Relaxed surfaces of Lu2Si3O3N4 (P-421m)

Miller indices refer to the conventional cell with roughly a = 7.5 Å, c = 4.8 Å. A slab's termination, or an adsorbate's site, needn't be the most stable one. Unless it was free, the lattice is the bulk crystal's, which may come from another functional.

A (001) slab (12 Lu, 24 N, 18 O and 18 Si atoms), relaxed in r2SCAN:
72
Lattice="7.5262 0 0 0 7.5262 0 0 0 29.7193" pbc="T T F"
Lu 2.571 1.192 8.036
Lu 4.955 6.334 8.036
O 4.685 0.922 8.667
O 2.841 6.604 8.667
N 0.739 1.177 9.042
N 2.586 3.024 9.042
N 4.94 4.502 9.042
N 6.787 6.349 9.042
O 0 3.763 9.121
Si 1.054 2.709 9.717
Si 6.472 4.817 9.717
Si 0 0 10.051
Si 3.763 3.763 10.051
Si 4.882 1.119 10.299
Si 2.644 6.407 10.299
O 3.763 0 10.933
N 6.297 0.638 11.054
N 4.401 2.534 11.054
N 3.125 4.992 11.054
N 1.229 6.889 11.054
O 0.993 2.77 11.371
O 6.533 4.757 11.371
Lu 6.267 2.504 12.413
Lu 1.259 5.022 12.413
Lu 2.47 1.293 12.462
Lu 5.056 6.233 12.462
O 4.756 0.993 13.493
O 2.77 6.533 13.493
N 0.595 1.251 13.834
N 2.512 3.168 13.834
N 5.014 4.358 13.834
N 6.931 6.275 13.834
O 0 3.763 13.963
Si 1.098 2.666 14.597
Si 6.429 4.861 14.597
Si 0 0 14.86
Si 3.763 3.763 14.86
Si 4.861 1.098 15.122
Si 2.666 6.429 15.122
O 3.763 0 15.757
N 6.275 0.595 15.885
N 4.358 2.512 15.885
N 3.168 5.014 15.885
N 1.251 6.931 15.885
O 0.993 2.77 16.227
O 6.533 4.756 16.227
Lu 2.504 1.259 17.306
Lu 6.233 2.47 17.257
Lu 1.293 5.056 17.257
Lu 5.022 6.267 17.306
O 4.757 0.993 18.348
O 2.77 6.533 18.348
N 0.638 1.229 18.665
N 2.534 3.125 18.665
N 4.992 4.401 18.665
N 6.889 6.297 18.665
O 0 3.763 18.786
Si 1.119 2.644 19.42
Si 6.407 4.882 19.42
Si 0 0 19.669
Si 3.763 3.763 19.669
Si 4.817 1.054 20.002
Si 2.709 6.472 20.002
O 3.763 0 20.598
N 6.349 0.739 20.677
N 4.502 2.586 20.677
N 3.024 4.94 20.677
N 1.177 6.787 20.677
O 0.922 2.841 21.052
O 6.604 4.685 21.052
Lu 6.334 2.571 21.683
Lu 1.192 4.955 21.683

A (001) slab (12 Lu, 24 N, 18 O and 18 Si atoms), relaxed in r2SCAN with the first 31 atoms held:
72
Lattice="7.5262 0 0 0 7.5262 0 0 0 29.436" pbc="T T F"
O 4.751 0.988 12.135
O 2.775 6.538 12.135
N 0.585 1.253 12.461
N 2.51 3.178 12.461
N 5.016 4.348 12.461
N 6.941 6.273 12.461
O 0 3.763 12.571
Si 1.093 2.67 13.214
Si 6.433 4.856 13.214
Si 0 0 13.49
Si 3.763 3.763 13.49
Si 4.856 1.093 13.766
Si 2.67 6.433 13.766
O 3.763 0 14.41
N 6.273 0.585 14.52
N 4.348 2.51 14.52
N 3.178 5.016 14.52
N 1.253 6.941 14.52
O 0.988 2.775 14.846
O 6.538 4.751 14.846
Lu 2.477 1.286 15.932
Lu 6.24 2.477 15.889
Lu 1.286 5.049 15.889
Lu 5.049 6.24 15.932
O 4.751 0.988 16.975
O 2.775 6.538 16.975
N 0.585 1.253 17.301
N 2.51 3.178 17.301
N 5.016 4.348 17.301
N 6.941 6.273 17.301
O 0 3.763 17.411
N 0.599 1.216 7.704
N 2.547 3.164 7.704
N 4.979 4.362 7.704
N 6.927 6.31 7.704
O 0 3.763 7.753
Si 1.077 2.686 8.233
Si 6.45 4.84 8.233
O 3.763 0 8.335
Si 0 0 8.629
Si 3.763 3.763 8.629
Si 4.824 1.061 8.949
Si 2.702 6.465 8.949
N 6.185 0.51 9.702
N 4.273 2.422 9.702
N 3.253 5.104 9.702
N 1.341 7.016 9.702
O 0.969 2.794 10.021
O 6.558 4.732 10.021
Lu 6.3 2.537 10.957
Lu 1.226 4.989 10.957
Lu 2.385 1.378 11.054
Lu 5.141 6.148 11.054
Si 1.102 2.661 18.091
Si 6.424 4.865 18.091
Si 0 0 18.3
Si 3.763 3.763 18.3
Si 4.864 1.101 18.578
Si 2.662 6.425 18.578
O 3.763 0 19.179
N 6.279 0.585 19.35
N 4.348 2.516 19.35
N 3.178 5.01 19.35
N 1.247 6.941 19.35
O 1.052 2.712 19.747
O 6.475 4.815 19.747
Lu 6.117 2.354 20.725
Lu 1.409 5.172 20.725
Lu 2.668 1.095 20.853
Lu 4.858 6.431 20.853
O 4.72 0.957 21.578
O 2.806 6.569 21.578

A (101) slab (12 Lu, 24 N, 18 O and 18 Si atoms), relaxed in r2SCAN:
72
Lattice="7.5262 0 0 0 8.9484 0 0 0 28.7675" pbc="T T F"
O 6.515 8.665 7.527
Lu 6.485 6.673 8.096
Si 6.414 0.765 8.745
O 0.918 6.832 8.689
N 7.134 2.233 9.042
N 4.542 7.148 9.135
N 4.762 0.988 9.285
Si 3.818 8.607 9.505
N 6.28 5.288 10.046
Si 1.005 7.665 10.043
Lu 5.31 2.98 10.15
O 7.179 8.73 10.062
N 2.344 8.703 10.282
O 3.709 4.862 10.448
Si 4.815 6.081 10.424
Lu 1.028 1.867 10.653
N 1.17 4.02 11.124
Si 7.513 5.244 11.299
N 0.683 6.826 11.501
Si 2.752 4.176 11.638
O 6.499 2.066 11.807
N 3.465 2.645 11.751
O 4.727 6.9 11.859
Lu 6.338 8.522 12.179
Lu 2.491 7.566 12.672
O 0.966 0.479 12.766
N 6.678 4.767 12.757
O 2.893 5.143 13.003
Si 6.407 3.134 13.053
N 4.337 0.402 13.184
Si 3.827 2.056 13.324
O 0.077 2.658 14.104
N 5.076 3.011 14.079
Lu 5.057 5.409 14.122
Si 1.095 1.324 14.161
N 6.291 7.769 14.311
N 2.528 2.159 14.457
Lu 1.294 4.519 14.646
Si 4.858 8.604 14.607
N 1.313 6.917 14.689
O 3.84 7.27 14.664
Si 0.064 7.871 15.443
N 0.574 0.577 15.583
Si 2.644 6.793 15.715
O 6.656 4.784 15.764
O 4.729 0.5 16.001
N 2.915 5.16 16.011
Lu 6.254 2.362 16.095
Lu 2.575 1.405 16.588
O 0.964 3.028 16.909
N 7.228 7.282 17.017
O 2.736 7.861 16.961
Si 6.516 5.751 17.129
N 4.446 3.102 17.267
Si 3.75 4.684 17.468
N 4.933 5.908 17.643
Lu 4.791 8.061 18.114
Si 1.052 3.846 18.344
O 7.473 5.066 18.32
N 6.107 1.225 18.485
Lu 1.547 6.948 18.618
O 3.416 1.197 18.706
Si 4.768 2.263 18.724
N 2.517 4.64 18.721
Si 0.055 1.32 19.262
N 0.999 8.94 19.483
N 0.778 2.779 19.632
N 3.371 7.694 19.725
Si 2.651 0.214 20.023
O 4.681 3.095 20.079
Lu 2.722 3.254 20.671
O 2.752 1.262 21.24

A (102) slab (20 Lu, 40 N, 30 O and 30 Si atoms), relaxed in r2SCAN with the first 60 atoms held:
120
Lattice="7.5262 0 0 0 15.8115 0 0 0 29.3887" pbc="T T F"
N 6.941 9.251 12.026
O 3.763 2.682 12.091
N 1.253 2.092 12.165
Lu 6.24 13.234 12.228
O 2.775 9.603 12.255
Si 4.856 3.92 12.369
Si 1.093 5.59 12.412
O 6.538 15.719 12.525
N 5.016 7.418 12.615
Lu 2.477 12.087 12.552
O 0 6.828 12.69
N 3.178 0.259 12.755
Si 2.67 1.839 13.038
Si 0 2.964 12.966
N 2.51 6.305 12.973
O 0.988 13.837 13.13
Lu 5.049 9.639 13.34
N 4.348 13.685 13.522
N 0.585 4.472 13.563
Lu 1.286 8.518 13.745
Si 6.433 0.507 14.046
O 4.751 4.32 13.954
N 6.273 11.852 14.111
Si 3.763 15.193 14.118
N 6.941 2.086 14.33
O 3.763 11.329 14.395
Lu 6.24 6.069 14.532
N 1.253 10.738 14.469
O 2.775 2.438 14.559
Si 4.856 12.567 14.673
Si 1.093 14.237 14.716
O 6.538 8.554 14.829
N 5.016 0.254 14.919
Lu 2.477 4.923 14.856
O 0 15.475 14.994
N 3.178 8.906 15.059
Si 2.67 10.485 15.342
Si 0 11.611 15.27
N 2.51 14.951 15.278
O 0.988 6.672 15.435
Lu 5.049 2.474 15.644
N 4.348 6.52 15.826
N 0.585 13.119 15.867
Lu 1.286 1.353 16.049
O 4.751 12.966 16.258
N 6.273 4.687 16.415
Si 3.763 8.028 16.422
Si 6.433 9.154 16.35
N 6.941 10.733 16.634
O 3.763 4.164 16.699
N 1.253 3.574 16.773
Lu 6.24 14.716 16.836
O 2.775 11.085 16.863
Si 4.856 5.402 16.977
Si 1.093 7.072 17.02
O 6.538 1.389 17.134
N 5.016 8.9 17.224
Lu 2.477 13.569 17.16
O 0 8.31 17.298
N 3.178 1.741 17.363
O 6.444 14.488 7.823
Lu 6.451 12.392 7.993
O 0.931 12.448 8.492
N 4.452 12.537 9.033
Si 6.373 15.189 9.263
Lu 1.199 7.128 9.533
N 6.338 10.738 9.532
Si 3.769 13.864 9.747
O 3.732 9.984 9.806
N 7.042 0.764 9.903
N 4.739 15.187 9.903
N 1.163 9.161 9.954
Si 4.796 11.178 10.018
Si 1.002 12.864 10.029
Lu 6.396 4.744 10.244
O 6.613 6.98 10.231
O 7.167 13.914 10.283
N 3.051 7.417 10.501
N 2.305 13.849 10.528
Si 2.711 9.09 10.675
Si 7.518 10.216 10.665
O 0.91 5.259 10.805
Lu 5.212 1.06 11.223
N 4.57 5.144 11.246
N 0.733 11.688 11.238
Lu 1.044 -0.001 11.39
O 4.678 11.629 11.631
Si 6.417 7.684 11.72
N 6.285 3.216 11.787
Si 3.764 6.576 11.82
Si 0 4.416 17.569
N 2.522 7.777 17.601
Si 2.654 3.308 17.669
O 0.915 15.174 17.758
Lu 4.807 10.993 17.998
N 0.807 5.848 18.142
Lu 1.449 9.932 18.166
N 4.496 15.116 18.15
O 4.673 5.733 18.584
Si 3.755 0.777 18.723
Si 6.474 1.902 18.714
N 6.814 3.575 18.888
N 6.068 12.955 18.861
Lu 2.633 6.248 19.145
O 3.404 12.889 19.105
O 2.849 4.012 19.157
N 4.926 1.831 19.435
Si 4.765 13.939 19.36
Si 1.033 15.626 19.371
N 3.279 10.228 19.486
N 0.976 11.616 19.486
O 7.496 1.008 19.582
Si 0.006 12.94 19.642
N 2.575 0.254 19.857
Lu 4.962 3.864 19.855
Si 2.61 11.614 20.126
N 0.689 14.266 20.356
O 4.694 14.356 20.897
Lu 2.688 14.411 21.396
O 2.681 12.315 21.566

A (201) slab (16 Lu, 32 N, 24 O and 24 Si atoms), relaxed in r2SCAN with the first 40 atoms held:
96
Lattice="7.5262 0 0 0 12.2625 0 0 0 27.3773" pbc="T T F"
Si 6.433 6.223 11.509
O 3.763 10.739 11.639
Lu 6.24 2.65 11.746
Lu 5.049 8.748 11.72
N 0.585 0.784 11.846
N 1.253 10.293 12.033
O 0.988 3.657 12.152
Si 3.763 5.334 12.203
Si 0 11.465 12.203
O 4.751 0.879 12.255
N 5.016 6.506 12.373
N 4.348 3.752 12.56
Lu 2.477 1.886 12.66
Lu 1.286 8.051 12.686
O 0 6.06 12.768
Si 2.67 10.576 12.897
Si 1.093 4.881 13.236
N 2.51 5.788 13.297
O 6.538 8.692 13.562
N 3.178 9.111 13.553
N 6.941 11.509 13.824
O 2.775 11.929 13.815
N 6.273 2.57 14.08
Si 4.856 3.477 14.142
Si 6.433 10.044 14.48
O 3.763 2.298 14.61
Lu 5.049 0.307 14.691
Lu 6.24 6.472 14.717
N 0.585 4.606 14.817
N 1.253 1.852 15.004
O 0.988 7.479 15.122
Si 0 3.024 15.174
O 4.751 4.701 15.226
Si 3.763 9.155 15.174
N 5.016 10.327 15.344
N 4.348 7.574 15.531
Lu 2.477 5.707 15.631
O 0 9.881 15.739
Lu 1.286 11.872 15.657
Si 2.67 2.135 15.868
O 6.581 0.785 7.711
N 7.161 3.788 8.02
N 6.194 7.101 8.22
Si 6.467 2.271 8.301
O 3.531 7.128 8.404
Si 4.869 8.008 8.399
Lu 5.468 4.916 8.702
N 4.84 2.733 8.821
N 0.481 9.321 8.832
Lu 6.585 11.107 8.804
O 4.677 9.512 8.873
Si 0.001 7.735 9.204
N 1.114 6.419 9.344
Si 3.8 1.612 9.416
O 1.071 11.959 9.363
N 4.304 0.039 9.592
Lu 1.08 4.22 9.679
Si 2.675 6.726 9.825
Lu 2.199 10.141 9.759
O 7.231 2.025 9.863
N 2.354 2.089 10.119
Si 1.002 1.046 10.236
N 3.345 5.324 10.485
O 6.533 4.805 10.659
N 6.834 7.72 10.836
O 2.844 8.109 10.785
N 6.265 11.02 11.096
Si 4.834 11.913 11.133
Si 1.071 8.707 16.244
N 2.502 9.6 16.281
N 3.071 0.638 16.542
O 6.607 0.249 16.592
O 2.77 3.553 16.718
N 7.108 3.034 16.892
Si 4.765 7.312 17.141
N 6.117 6.269 17.258
O 3.467 6.333 17.514
Si 6.438 1.632 17.552
Lu 5.962 10.479 17.619
Lu 4.843 4.137 17.699
N 0.541 8.318 17.786
N 4.877 1.938 18.033
Si 0.037 6.746 17.962
O 4.834 8.661 18.015
Si 3.764 0.623 18.174
O 0.914 11.109 18.505
N 4.245 11.299 18.545
N 1.077 5.625 18.557
Lu 2.822 9.513 18.573
Lu 1.705 3.442 18.675
Si 1.106 0.35 18.978
O 7.294 1.23 18.973
Si 2.704 6.087 19.076
N 2.43 1.257 19.158
N 3.398 4.57 19.357
O 2.818 7.573 19.666
